Relaxed structures: amorphous SiO2/HfO2 with an oxide layer of 75% Na and 25% La

Each slab has the added oxide between SiO2 below and HfO2 above. Learned potentials melted, quenched and relaxed it. DFT then relaxed only its middle, for up to 12 steps.

A slab (Hf24La2Na6O102Si24), relaxed in r2SCAN:
158
Lattice="10.5 0 0 0 10.5 0 0 0 29" pbc="T T F"
O 7.549 8.555 5.416
O 9.002 6.321 5.597
O 10.416 8.448 5.553
O 5.518 10.246 5.76
O 6.22 2.295 5.947
Si 8.935 7.883 5.957
O 3.552 1.296 6.057
O 8.865 1.651 6.141
O 2.024 6.709 6.21
O 2.268 9.375 6.169
O 0.997 1.225 6.286
Si 5.123 1.172 6.438
O 8.237 4.099 6.407
O 0.493 4.634 6.356
Si 1.264 8.144 6.456
Si 6.49 9.203 6.495
Si 9.44 5.14 6.625
Si 2.34 0.419 6.692
Si 7.66 2.62 6.659
Si 10.136 1.412 7.111
Si 1.809 5.321 7.076
O 3.163 4.462 7.378
O 5.609 8.139 7.35
O 7.305 10.165 7.543
O 8.773 8.165 7.565
O 9.89 0.076 7.989
O 0.75 8.021 8.005
O 5.156 1.197 8.075
O 10.246 2.674 8.139
O 9.471 5.821 8.103
O 2.434 0.303 8.301
O 7.465 2.416 8.264
Si 8.641 9.618 8.267
O 1.423 5.681 8.629
O 5.323 3.706 8.776
Si 4.047 4.688 8.77
O 4.529 6.225 8.782
Si 0.167 6.698 8.802
Si 5.025 7.752 8.826
Si 6.013 2.256 8.972
O 3.753 8.69 9.243
Na 7.425 5.285 9.471
Si 2.821 9.985 9.636
Si 10.291 2.878 9.755
O 6.327 7.724 9.837
O 8.393 9.451 9.828
O 1.315 2.714 10.232
O 3.35 4.307 10.161
O 10.217 7.154 10.242
O 9.726 4.315 10.271
O 9.308 1.77 10.416
O 6.167 1.781 10.49
O 1.471 9.638 10.482
O 3.713 0.443 10.573
Si 7.316 8.669 10.753
Si 2.285 3.623 11.213
O 6.334 9.733 11.415
O 7.522 4.681 11.597
Si 6.335 0.803 11.801
Si 9.071 4.513 11.807
Si 9.795 7.331 11.801
O 8.242 7.862 11.787
Si 9.248 1.619 12.046
Si 3.504 0.927 12.114
O 3.036 2.462 12.135
Si 1.001 9.871 12.052
O 1.622 4.614 12.207
O 10.396 0.514 12.313
O 7.751 1.159 12.477
O 9.73 5.877 12.501
O 0.345 8.402 12.473
O 9.499 3.134 12.631
O 5.018 0.961 12.741
O 2.401 10.39 12.761
Na 5.782 4.36 12.863
O 4.219 4.671 14.289
La 1.861 3.937 14.607
O 9.607 9.84 14.875
Na 3.397 7.356 15.081
O 0.254 2.269 15.278
O 1.468 5.923 15.525
Na 8.838 3.838 15.625
La 0.129 7.922 15.636
O 7.842 1.825 15.873
O 2.183 8.982 15.935
Hf 9.618 0.858 16.019
O 6.921 5.197 16.047
Hf 4.872 4.767 16.118
O 3.097 3.881 16.711
O 4.083 6.37 16.968
O 9.086 7.927 17.386
O 0.496 0.116 17.466
Na 1.788 2.136 17.511
O 5.75 3.49 17.508
O 0.594 4.089 17.575
O 6.041 10.424 17.584
Hf 6.943 1.859 17.683
Hf 2.087 5.503 17.687
O 1.162 7.378 17.816
Hf 2.164 9.391 17.841
O 6.471 7.175 17.918
O 8.524 0.44 17.994
Hf 7.189 5.166 18.073
Hf 7.441 8.927 18.19
O 3.178 0.617 18.312
O 8.304 3.312 18.304
O 3.723 8.675 18.89
O 8.882 5.696 18.976
Hf 4.821 0.022 19.244
Hf 10.05 3.91 19.219
O 3.341 5.591 19.235
Hf 4.758 6.957 19.157
Hf 10.1 7.322 19.182
Hf 10.032 0.139 19.304
Na 4.353 3.54 19.295
O 6.005 1.681 19.602
O 0.367 1.996 19.628
O 0.889 9.115 19.646
O 6.057 5.392 19.699
O 0.766 5.537 19.705
O 8.807 8.934 19.672
O 6.104 8.936 19.764
O 4.842 0.201 21.37
O 10.093 0.199 21.362
O 4.837 3.704 21.372
O 10.089 3.707 21.362
O 4.838 7.201 21.372
O 10.089 7.2 21.362
O 2.119 0.196 21.561
O 7.367 0.198 21.563
O 2.117 3.696 21.564
O 7.364 3.7 21.567
O 2.117 7.195 21.566
O 7.366 7.198 21.568
Hf 1.007 1.945 21.846
Hf 1.003 5.446 21.849
Hf 1.006 8.945 21.847
Hf 6.254 1.948 21.856
Hf 6.252 5.45 21.857
Hf 6.255 8.949 21.855
Hf 8.843 0.197 22.948
Hf 8.842 3.699 22.95
Hf 3.589 0.195 22.953
Hf 3.587 3.695 22.956
Hf 3.589 7.195 22.956
Hf 8.843 7.197 22.951
O 4.885 1.948 23.327
O 10.137 1.951 23.316
O 4.882 5.45 23.33
O 10.135 5.451 23.323
O 4.884 8.947 23.327
O 10.137 8.947 23.318
O 2.442 1.944 23.377
O 7.697 1.948 23.377
O 2.441 5.443 23.379
O 7.695 5.448 23.38
O 2.442 8.947 23.378
O 7.696 8.95 23.378

A slab (Hf24La2Na6O102Si24), relaxed in r2SCAN:
158
Lattice="10.5 0 0 0 10.5 0 0 0 28" pbc="T T F"
O 5.884 4.93 5.07
O 6.747 2.186 5.156
O 7.482 9.965 5.222
O 4.007 6.961 5.355
O 6.456 7.503 5.368
O 4.28 2.982 5.519
O 2.395 1.121 5.638
O 2.08 8.963 5.563
Si 5.82 3.424 5.726
O 1.711 3.65 5.722
O 1.597 6.34 5.692
Si 5.43 6.338 5.798
Si 7.099 0.85 6.023
Si 2.645 7.499 6.044
Si 7.484 8.54 6.034
O 9.919 5.189 6.142
O 8.898 7.745 6.081
Si 2.865 2.581 6.159
Si 1.023 4.974 6.333
Si 1.762 10.338 6.393
O 0.201 0.15 6.722
O 5.765 0.5 6.922
O 8.332 1.097 7.043
Si 9.241 6.435 6.971
O 6.34 3.605 7.267
O 5.428 6.012 7.413
O 2.886 7.628 7.649
O 7.07 8.876 7.582
O 7.943 5.783 7.662
O 3.097 2.569 7.758
O 2.472 10.2 7.837
Si 9.657 0.679 7.853
O 1.308 4.886 7.935
Si 6.574 5.019 8.05
O 10.321 6.966 8.092
Si 6.027 9.979 8.173
O 10.076 2.051 8.647
Si 3.154 8.936 8.571
O 4.735 9.194 8.701
Si 0.45 5.775 9.019
O 9.435 10.03 8.966
Na 3.592 5.786 9.172
O 6.665 0.265 9.408
Si 3.157 2.474 9.377
O 6.335 4.921 9.649
O 9.596 5.089 9.568
O 4.272 1.305 9.665
O 1.78 1.829 10.008
O 3.568 3.826 10.043
O 2.783 8.486 10.051
Si 0.197 2.091 10.182
O 1.445 6.075 10.263
Si 5.694 1.134 10.38
Si 9.555 9.985 10.628
O 6.439 2.495 10.722
O 0.548 9.368 10.871
O 9.848 1.043 11.057
O 0.038 3.411 11.122
Si 6.482 4.074 11.097
Si 9.505 4.658 11.13
Na 6.54 8.43 11.171
Si 1.961 8.922 11.387
O 8.42 9.332 11.462
O 8.023 4.324 11.565
O 5.486 0.173 11.651
Si 1.21 6.096 11.946
O 10.084 5.868 12.038
Na 3.45 3.799 12.2
O 2.892 9.992 12.18
O 1.719 7.615 12.326
O 5.581 4.422 12.35
Si 4.456 9.964 12.693
O 1.919 5.1 12.919
O 4.986 8.482 12.907
Na 7.696 0.405 13.87
O 4.641 0.493 13.953
Na 2.375 7.457 14.476
Na 1.253 3.723 14.63
La 5.912 3.963 14.857
La 5.844 7.615 14.989
Si 3.605 0.535 15.21
O 2.836 1.955 15.196
O 3.984 5.811 15.209
O 7.257 5.764 15.2
O 2.892 9.588 15.25
O 7.408 2.228 15.266
O 7.293 9.364 15.427
O 4.382 0.581 16.704
O 9.462 4.057 16.751
O 9.431 7.452 16.811
O 4.299 3.813 16.898
O 1.748 4.068 16.891
O 1.764 7.425 16.893
O 4.293 7.716 16.923
O 9.124 0.506 16.983
Hf 3.146 5.729 16.994
Hf 8.264 2.415 17.053
O 6.908 4.049 17.111
Hf 8.255 9.102 17.132
Hf 8.167 5.753 17.154
O 6.909 7.443 17.181
O 1.724 0.514 17.25
Hf 2.879 2.339 17.334
Hf 2.853 9.171 17.334
Hf 0.321 4.079 18.449
Hf 0.321 7.423 18.44
Hf 0.141 0.514 18.505
Hf 5.534 3.98 18.539
Hf 5.448 0.519 18.587
O 4.426 5.75 18.57
Hf 5.507 7.531 18.561
O 6.907 2.063 18.711
O 9.694 2.334 18.653
O 9.625 5.741 18.684
O 9.707 9.194 18.686
O 4.329 2.195 18.825
O 4.324 9.344 18.802
O 6.902 9.447 18.767
O 1.677 5.746 18.93
O 1.672 2.408 18.968
O 6.913 5.723 18.98
O 1.663 9.105 18.967
O 0.523 0.514 20.608
O 5.774 0.511 20.61
O 0.519 4.002 20.618
O 5.77 4.001 20.612
O 0.522 7.5 20.608
O 5.773 7.502 20.606
O 3.048 0.504 20.799
O 8.298 0.508 20.806
O 3.044 4 20.812
O 8.295 4.005 20.815
O 3.044 7.498 20.796
O 8.295 7.506 20.803
Hf 1.928 2.252 21.098
Hf 7.18 2.255 21.1
Hf 1.927 5.749 21.097
Hf 7.18 5.754 21.095
Hf 1.932 9.252 21.085
Hf 7.182 9.256 21.093
Hf 4.514 0.501 22.189
Hf 9.767 0.505 22.193
Hf 4.515 3.999 22.195
Hf 9.764 4.004 22.201
Hf 4.512 7.499 22.185
Hf 9.764 7.504 22.19
O 3.364 2.247 22.624
O 0.556 2.251 22.572
O 5.804 2.253 22.569
O 8.616 2.254 22.629
O 0.554 5.756 22.569
O 3.365 5.754 22.621
O 5.803 5.753 22.561
O 8.614 5.759 22.623
O 3.365 9.249 22.61
O 0.555 9.256 22.552
O 5.803 9.252 22.557
O 8.617 9.255 22.621

A slab (Hf24La2Na6O102Si24), relaxed in r2SCAN:
158
Lattice="10.5 0 0 0 10.5 0 0 0 29" pbc="T T F"
O 0.84 8.941 5.49
O 9.098 7.178 5.733
O 5.346 7.885 5.809
O 3.725 9.862 5.754
O 6.382 10.398 5.944
O 8.989 4.465 5.995
O 1.665 0.791 6.057
O 8.192 1.866 6.15
O 2.261 3.598 6.222
O 4.191 5.452 6.186
O 6.791 5.821 6.21
Si 2.143 9.735 6.195
Si 9.937 8.491 6.269
Si 5.168 9.394 6.377
O 8.937 9.77 6.359
Si 8.383 5.905 6.479
Si 5.375 6.476 6.608
Si 7.77 0.373 6.658
Si 1.586 2.216 6.819
Si 9.028 3.075 6.847
O 0.037 2.566 7.026
Si 2.922 4.879 7.013
O 1.899 6.135 7.253
O 2.336 8.826 7.556
O 10.449 7.977 7.724
Si 1.474 7.513 8.032
O 5.347 9.317 8.006
O 8.534 5.994 8.105
O 2.355 1.893 8.206
O 5.153 6.781 8.205
O 7.542 0.557 8.254
O 8.458 3.424 8.345
O 3.437 4.273 8.444
Si 5.214 8.133 9.12
Si 8.52 4.809 9.215
Si 2.932 2.97 9.259
O 6.887 8.354 9.33
Si 7.559 9.84 9.425
O 1.997 7.218 9.508
O 9.175 9.652 9.61
Na 10.297 2.258 10.079
O 9.873 4.767 10.144
O 4.074 2.512 10.346
O 7.326 5.19 10.251
O 4.221 7.953 10.335
O 1.866 3.283 10.487
Si 2.42 8.136 10.808
Si 10.057 9.486 10.95
O 2.712 9.743 10.915
O 6.984 10.252 10.909
O 0.444 0.357 11.117
O 0.596 8.306 11.076
Na 4.122 5.707 11.508
Si 3.046 2.815 11.649
O 7.215 7.574 11.739
Si 10.001 4.816 11.803
Si 7.248 5.933 11.755
Si 1.839 0.07 12.007
O 9.946 3.215 12.143
Si 7.337 9.145 12.086
O 2.575 7.3 12.207
O 8.999 9.389 12.238
O 2.569 1.459 12.359
O 0.804 5.484 12.439
O 8.714 5.581 12.412
O 6.024 5.402 12.575
O 3.475 3.821 12.777
Si 1.498 6.701 13.331
O 6.415 9.485 13.357
O 1.732 9.727 13.368
O 10.391 0.974 13.527
Si 9.846 2.455 13.602
Na 6.277 3.474 13.803
O 8.32 2.369 14.137
O 0.303 7.547 14.097
Hf 10.302 9.61 14.217
O 2.486 6.137 14.466
Na 5.216 6.114 14.591
O 0.099 3.374 14.726
O 8.396 9.09 14.861
Si 6.784 9.364 14.976
Na 3.477 9.804 15.069
La 2.639 4.034 15.249
O 7.605 4.754 15.224
O 6.177 7.951 15.605
O 6.055 0.11 15.684
La 8.569 6.663 15.7
Hf 8.725 3.257 15.936
O 4.767 4.232 15.933
O 0.253 10.082 15.993
O 7.205 2.5 16.997
O 9.469 4.891 17.017
Na 0.932 7.742 17.09
O 2.433 9.689 17.237
O 10.072 2.252 17.277
O 2.132 2.478 17.409
O 1.79 5.41 17.355
O 7.508 9.336 17.422
Hf 0.934 0.636 17.541
O 6.834 5.999 17.455
Hf 5.921 4.038 17.609
Hf 6.434 0.671 17.711
Hf 6.058 7.875 17.787
Hf 0.469 3.936 18.047
O 9.339 7.425 18.098
O 5.015 2.041 18.174
O 4.185 7.303 18.23
O 5.085 9.69 18.363
O 4.322 4.402 18.784
O 10.312 10.225 18.799
Hf 8.442 5.721 19.03
Hf 2.934 5.877 18.969
Hf 3.23 9.237 18.965
Hf 3.326 2.517 19.065
Hf 8.673 9.234 19.064
O 7.393 0.413 19.422
O 2.342 0.657 19.387
O 7.053 4.294 19.373
O 9.903 4.502 19.513
O 1.981 7.65 19.483
O 7.162 7.629 19.509
O 1.963 4.042 19.556
O 8.437 2.379 21.149
O 8.44 5.865 21.148
O 8.435 9.367 21.148
O 3.188 2.368 21.157
O 3.19 5.874 21.156
O 3.186 9.37 21.157
O 0.663 2.373 21.343
O 5.911 2.372 21.343
O 0.666 5.873 21.348
O 5.913 5.871 21.341
O 0.66 9.372 21.343
O 5.909 9.373 21.344
Hf 1.78 0.622 21.639
Hf 7.026 0.622 21.632
Hf 1.783 4.122 21.639
Hf 7.034 4.122 21.634
Hf 1.782 7.623 21.641
Hf 7.029 7.622 21.631
Hf 4.448 2.37 22.739
Hf 9.695 2.371 22.733
Hf 4.45 5.87 22.737
Hf 9.695 5.869 22.735
Hf 4.445 9.37 22.74
Hf 9.693 9.37 22.732
O 3.154 0.62 23.111
O 8.403 0.623 23.097
O 3.159 4.123 23.109
O 8.406 4.124 23.11
O 3.156 7.623 23.112
O 8.405 7.619 23.101
O 0.343 0.621 23.161
O 5.596 0.622 23.164
O 0.348 4.12 23.163
O 5.601 4.121 23.162
O 0.345 7.623 23.164
O 5.599 7.62 23.16

A slab (Hf24La2Na6O102Si24), relaxed in r2SCAN:
158
Lattice="10.5 0 0 0 10.5 0 0 0 29" pbc="T T F"
O 9.739 0.756 5.463
O 1.187 9.284 5.593
O 9.006 8.667 5.791
O 8.738 3.546 5.89
O 8.251 6.157 5.874
Si 10.173 9.781 6.049
O 2.245 6.961 6.25
O 3.973 8.956 6.192
O 6.047 0.08 6.308
Si 9.345 2.083 6.374
O 5.645 2.652 6.399
O 3.972 4.904 6.399
O 6.487 8.022 6.461
Si 2.411 8.58 6.464
Si 8.047 7.609 6.588
Si 8.325 4.835 6.811
O 3.032 2.526 6.917
Si 5.438 9.182 6.867
O 0.265 2.458 7.04
Si 4.377 3.445 7.031
Si 6.451 1.424 7.112
O 8.058 1.578 7.234
Si 2.793 5.747 7.178
O 1.712 4.614 7.65
Si 1.647 2.975 7.672
O 6.914 4.845 7.658
O 10.213 9.863 7.67
O 9.506 5.06 7.924
O 2.159 9.079 8
O 8.411 7.379 8.197
O 3.34 6.514 8.491
O 5.422 9.258 8.51
O 5.941 1.275 8.644
O 4.755 3.789 8.591
O 0.404 7.352 8.594
Si 0.667 8.96 8.614
Si 9.608 6.411 8.822
Si 6.05 4.673 9.039
O 1.731 2.239 9.101
Si 5.817 10.426 9.515
O 5.58 6.121 9.56
Si 4.043 6.646 9.91
O 0.883 10.009 9.895
O 7.254 10.002 10.124
Si 1.249 1.086 10.307
O 9.682 5.951 10.364
O 6.598 4.029 10.465
Na 1.274 4.01 10.603
O 4.807 0.197 10.697
O 3.075 5.563 10.737
O 4.236 7.922 10.768
O 0.076 1.791 11.106
O 2.535 1.02 11.351
O 4.651 2.694 11.612
Na 6.169 7.059 11.722
Si 7.633 10.061 11.674
Si 4.11 1.188 11.763
Si 5.78 3.821 11.9
O 9.159 9.671 11.942
Si 9.681 5.941 12.016
Na 3.114 9.033 12.182
O 10.355 4.501 12.435
O 4.952 5.165 12.393
Si 3.34 5.516 12.353
O 7.274 0.928 12.47
O 8.222 6.417 12.491
O 0.044 7.131 12.744
O 6.852 8.974 12.665
O 2.444 4.238 12.809
O 6.753 3.521 13.124
O 4.456 0.56 13.207
O 2.876 6.801 13.161
La 9.725 1.339 13.272
Hf 8.778 8.233 13.456
Si 1.029 4.147 13.625
Hf 6.253 0.057 14.121
O 0.958 2.639 14.145
O 0 9.135 14.237
O 2.656 9.217 14.419
Hf 1.386 7.506 14.47
O 8.781 3.001 14.669
Si 7.181 3.183 14.684
O 0.858 5.372 14.667
O 8.187 10.086 14.8
O 6.397 1.781 15.097
O 8.145 7.483 15.219
Na 2.234 0.953 15.344
O 5.316 8.946 15.283
Si 3.667 8.833 15.629
O 6.866 4.399 15.697
O 3.004 7.341 15.95
La 9.466 5.456 16.24
O 0.19 7.522 16.173
Hf 9.688 9.279 16.196
Hf 6.707 7.897 16.811
O 3.448 9.916 16.817
O 0.42 0.14 16.991
O 5.188 6.523 17.132
Na 6.547 0.847 17.5
O 4.209 4.143 17.518
O 1.193 5.354 17.454
O 8.33 8.934 17.533
Hf 6.208 4.801 17.627
Hf 3.186 6.141 17.714
O 7.683 6.252 17.657
O 7.296 2.972 18.073
O 10.209 2.771 18.188
O 5.823 9.08 18.185
O 3.226 7.769 18.714
Hf 3.971 9.606 18.737
Hf 0.72 0.973 18.756
O 4.77 1.27 18.864
O 2.115 2.544 18.95
Hf 0.883 4.233 19.024
Hf 4.091 3.084 19.223
Hf 8.569 2.806 19.439
Na 8.22 7.664 19.465
O 9.397 0.844 19.614
O 5.775 4.665 19.584
O 9.442 4.743 19.584
O 2.667 5.055 19.58
O 2.266 10.435 19.56
O 0.672 3.764 21.218
O 4.197 3.765 21.221
O 7.685 3.763 21.224
O 0.687 9.015 21.216
O 4.207 9.017 21.214
O 7.697 9.014 21.219
O 0.688 1.043 21.409
O 4.192 1.044 21.407
O 7.691 1.044 21.416
O 0.689 6.29 21.416
O 4.195 6.292 21.417
O 7.691 6.293 21.422
Hf 2.44 5.184 21.701
Hf 5.943 5.179 21.71
Hf 9.437 5.178 21.707
Hf 2.441 10.434 21.694
Hf 5.943 10.43 21.697
Hf 9.439 10.429 21.7
Hf 0.684 2.516 22.801
Hf 4.189 2.515 22.802
Hf 7.687 2.516 22.809
Hf 0.693 7.768 22.802
Hf 4.198 7.77 22.801
Hf 7.695 7.77 22.808
O 2.438 1.375 23.219
O 5.934 1.369 23.225
O 9.44 1.37 23.227
O 2.431 3.814 23.168
O 5.937 3.812 23.186
O 9.431 3.813 23.185
O 2.444 6.628 23.225
O 5.942 6.624 23.233
O 9.446 6.622 23.231
O 2.448 9.068 23.165
O 5.948 9.066 23.177
O 9.444 9.065 23.179

A slab (Hf24La2Na6O102Si24), relaxed in r2SCAN:
158
Lattice="10.5 0 0 0 10.5 0 0 0 28" pbc="T T F"
O 8.508 2.124 5.112
O 8 7.351 5.123
O 0.157 7.94 5.079
O 2.84 7.321 5.162
O 0.565 1.267 5.266
O 5.411 6.386 5.327
O 2.162 9.77 5.276
O 5.884 2.443 5.351
O 3.276 1.653 5.483
O 7.429 4.682 5.48
O 9.048 9.944 5.478
Si 9.534 1 5.745
Si 1.643 8.293 5.659
Si 9.2 8.319 5.729
Si 7.337 3.072 5.785
Si 6.974 6.236 5.798
Si 1.981 0.748 5.891
Si 3.934 6.487 6.021
O 3.195 5.057 6.246
Si 4.66 1.943 6.301
O 4.979 0.571 7.117
O 9.583 1.3 7.348
O 9.196 7.953 7.332
O 1.437 8.235 7.256
O 7.467 2.858 7.393
O 4.41 3.12 7.39
O 7.012 6.582 7.4
O 1.915 0.639 7.537
Si 3.121 4.091 7.534
O 4.149 7.168 7.463
O 1.792 3.168 7.666
O 7.395 0.229 7.963
Si 8.22 1.629 8.151
Si 5.835 0.018 8.37
Si 8.152 7.243 8.36
Si 1.863 1.843 8.629
Si 1.617 8.342 8.81
O 5.342 9.05 8.782
O 3.156 4.981 8.868
Si 4.504 7.691 8.924
O 8.955 5.961 9.03
O 5.641 1.275 9.386
O 3.177 1.84 9.544
O 3.021 8.204 9.484
O 7.656 8.166 9.549
O 0.687 1.803 9.715
O 8.371 2.135 9.651
O 0.368 8.35 9.711
O 5.033 6.455 9.821
Si 4.093 5.117 10.185
Si 4.578 2.075 10.302
O 0.178 4.286 10.29
O 4.888 3.699 10.375
Si 9.444 5.325 10.442
Si 0.544 2.831 11.006
O 6.777 10.107 11.037
O 8.23 4.402 11.127
Si 7.579 8.686 11.132
Si 8.288 2.725 11.156
O 3.196 5.533 11.414
O 9.929 6.58 11.377
Si 10.472 8.162 11.365
O 9.142 9.076 11.521
O 4.712 1.291 11.711
O 9.713 2.369 11.825
O 7.118 2.061 12.015
O 1.77 2.854 11.995
Si 6.187 0.679 12.153
O 7.049 7.62 12.154
O 1.127 8.613 12.297
Na 6.195 5.674 12.797
Si 3.314 5.574 13.073
Na 8.802 6.752 13.388
O 3.933 4.113 13.543
O 4.271 6.718 13.548
O 6.196 10.433 13.537
O 1.793 5.425 13.645
Hf 2.099 3.269 13.981
Na 5.617 8.228 14.063
O 0.011 7.225 14.66
La 1.333 9.04 14.693
O 2.109 1.563 14.911
O 0.313 3.613 14.945
O 7.279 6.2 14.944
Na 8.435 3.897 15.048
La 7.997 10.241 15.107
O 10.238 0.376 15.242
O 7.4 1.814 15.337
Na 4.772 5.375 15.488
Hf 0.933 5.747 15.614
O 2.408 7.207 15.829
Na 4.094 1.951 16.136
O 2.548 4.212 16.09
Hf 0.493 1.885 16.266
O 6.46 8.541 16.446
O 9.586 5.571 16.644
Hf 7.956 6.983 16.579
O 9.282 8.538 16.597
O 5.93 3.739 16.754
O 2.518 9.54 16.887
O 9.211 2.829 16.997
Hf 7.085 2.094 17.232
O 5.469 0.821 17.535
O 7.952 0.247 17.641
O 2.298 1.936 17.581
O 1.385 5.929 17.844
Hf 2.665 7.501 17.771
O 4.125 5.981 17.905
O 0.237 0.595 17.98
Hf 2.47 4.108 18.095
O 7.497 5.817 18.128
Hf 6.035 9.542 18.157
Hf 9.307 4.386 18.257
Hf 9.467 9.53 18.291
Hf 2.134 0.122 18.427
Hf 5.72 4.814 18.393
O 0.612 3.561 18.785
O 0.918 8.683 18.791
O 4.206 8.702 18.759
O 4.231 3.438 18.871
O 7.576 3.351 18.857
O 7.724 8.523 18.867
O 2.451 4.61 20.457
O 5.948 4.616 20.454
O 9.45 4.611 20.452
O 2.452 9.858 20.456
O 5.949 9.865 20.452
O 9.446 9.861 20.453
O 2.449 2.081 20.648
O 5.949 2.088 20.647
O 9.45 2.084 20.649
O 2.449 7.331 20.65
O 9.449 7.333 20.643
O 5.949 7.338 20.653
Hf 0.7 3.198 20.938
Hf 4.198 3.201 20.938
Hf 7.7 3.202 20.935
Hf 0.7 8.447 20.935
Hf 4.198 8.45 20.94
Hf 7.7 8.452 20.936
Hf 2.449 0.611 22.04
Hf 5.949 0.615 22.037
Hf 9.448 0.613 22.038
Hf 2.448 5.861 22.042
Hf 5.948 5.865 22.041
Hf 9.448 5.864 22.035
O 0.699 4.568 22.409
O 4.2 4.569 22.413
O 7.699 4.57 22.409
O 0.697 9.817 22.407
O 4.2 9.819 22.413
O 7.699 9.82 22.411
O 0.699 1.759 22.467
O 4.198 1.761 22.464
O 7.698 1.762 22.462
O 0.696 7.01 22.464
O 4.197 7.011 22.468
O 7.702 7.012 22.463

A slab (Hf24La2Na6O102Si24), relaxed in r2SCAN:
158
Lattice="10.5 0 0 0 10.5 0 0 0 29" pbc="T T F"
O 2.934 7.616 5.328
O 2.021 5.082 5.482
O 2.283 10.496 5.696
O 10.009 3.853 5.847
O 4.697 5.555 5.886
Si 3.159 6.142 6.012
O 1.854 2.555 6.101
O 7.084 4.106 6.103
Si 2.674 8.983 6.21
Si 1.091 3.98 6.28
O 6.705 0.15 6.46
Si 2.622 1.268 6.68
O 4.266 1.364 6.668
Si 8.585 3.684 6.693
O 9.384 10.019 6.657
Si 6.032 5.204 6.776
O 4.204 9.258 6.787
O 8.49 2.088 7.037
O 6.965 6.523 7.03
O 1.292 8.655 7.042
Si 5.177 0.056 7.067
Si 8.154 0.487 7.188
O 9.471 7.399 7.26
Si 10.236 8.835 7.453
O 2.877 6.383 7.599
O 1.141 4.42 7.846
O 8.774 4.814 7.874
Si 8.352 6.4 7.892
O 2.164 1.002 8.24
O 5.543 4.683 8.25
O 5.476 10.496 8.63
Si 2.068 5.465 8.662
O 8.065 0.122 8.766
O 10.206 9.215 9.033
O 8.152 6.979 9.398
O 3.197 4.752 9.515
O 1.034 6.218 9.639
Si 4.801 4.741 9.682
Si 1.644 0.903 9.801
Si 9.28 10.288 9.783
O 10.407 0.99 9.969
Si 5.444 0.321 10.236
O 4.033 1.091 10.445
O 5.37 6.049 10.425
O 1.972 9.951 10.441
O 2.037 2.242 10.641
O 4.957 3.416 10.592
Na 10.265 3.188 10.679
Si 8.461 7.717 10.814
O 6.595 1.226 10.923
O 8.562 9.35 10.914
O 5.391 9.338 10.96
Si 0.817 6.577 11.203
Si 3.641 2.498 11.325
O 9.854 7.179 11.418
O 1.934 7.617 11.667
Si 5.978 6.284 11.916
O 7.392 7.113 11.856
Si 2.035 9.223 11.881
O 0.761 5.253 12.123
O 8.57 2.715 12.223
O 2.965 3.873 12.153
Hf 6.454 2.724 12.343
Si 4.972 8.979 12.492
O 6.266 4.844 12.58
O 4.508 2.117 12.703
O 5.007 7.335 12.691
O 3.403 9.443 12.692
O 0.822 9.752 12.784
O 0.582 2.857 12.979
Si 1.619 4.135 12.974
Si 9.547 2.444 13.472
O 5.741 9.811 13.593
Na 8.626 6.163 13.805
O 9.653 0.853 13.955
Na 4.478 4.324 14.14
Si 0.525 10.427 14.241
O 6.684 2.511 14.284
Na 3.939 0.624 14.358
O 1.948 4.564 14.489
O 1.696 0.87 14.79
O 9.3 3.343 14.778
O 7.578 7.913 15.105
O 0.159 9.236 15.283
La 7.188 10.182 15.309
O 6.019 5.093 15.665
La 1.055 2.836 15.981
Hf 7.443 3.462 15.986
Na 1.516 6.334 15.988
O 8.553 5.367 16.245
O 7.894 1.48 16.433
Hf 6.995 6.639 16.392
O 4.95 0.2 16.627
Hf 0.015 9.061 17.295
O 3.005 3.067 17.37
O 5.909 3.066 17.364
O 2.647 7.853 17.422
Na 4.453 5.021 17.473
O 8.756 9.74 17.534
O 0.478 0.678 17.585
O 9.02 3.336 17.612
O 0.843 4.549 17.558
O 5.47 7.413 17.594
O 0.121 7.089 17.737
Hf 4.216 9.108 17.822
Hf 9.069 1.355 18.004
Hf 4.488 1.82 17.96
Hf 9.436 5.307 18.186
O 7.877 6.795 18.282
O 3.107 0.157 18.383
O 6.101 9.666 18.948
Hf 1.8 7.202 19.213
O 0.921 9.081 19.217
Hf 1.747 3.889 19.262
O 3.062 5.475 19.435
Hf 6.463 7.635 19.434
Hf 1.446 0.541 19.508
O 8.272 1.163 19.738
O 0.278 2.238 19.712
O 2.911 2.185 19.692
O 3.839 8.373 19.737
O 5.493 1.957 19.832
O 8.344 4.71 19.894
O 0.356 5.521 19.863
Hf 6.584 0.367 20.589
O 5.707 6.054 20.568
Hf 6.706 3.96 20.816
O 8.095 7.394 20.905
O 2.566 0.079 21.219
O 6.093 8.77 21.221
O 0.077 0.054 21.343
O 2.201 3.934 21.345
O 2.42 7.194 21.359
Hf 3.777 1.942 21.481
Hf 9.383 1.799 21.634
O 4.825 3.761 21.634
Hf 9.416 5.622 21.599
O 10.462 7.412 21.597
Hf 3.72 5.555 21.659
Hf 4.008 8.979 21.668
O 7.486 2.541 21.79
O 10.072 3.718 21.838
O 5.004 0.403 21.906
O 8.076 0.215 22.002
Hf 9.079 8.922 22.004
O 7.507 5.135 22.379
Hf 6.633 6.999 22.458
O 4.638 7.145 22.719
Hf 1.384 0.152 22.932
Hf 1.208 3.767 23.039
O 2.596 1.984 23.144
Hf 1.323 7.305 23.058
O 0.092 1.802 23.326
O 2.677 9.03 23.298
O 2.589 5.409 23.367
O 0.113 5.593 23.379
O 7.909 8.125 23.409
O 0.15 9.062 23.483
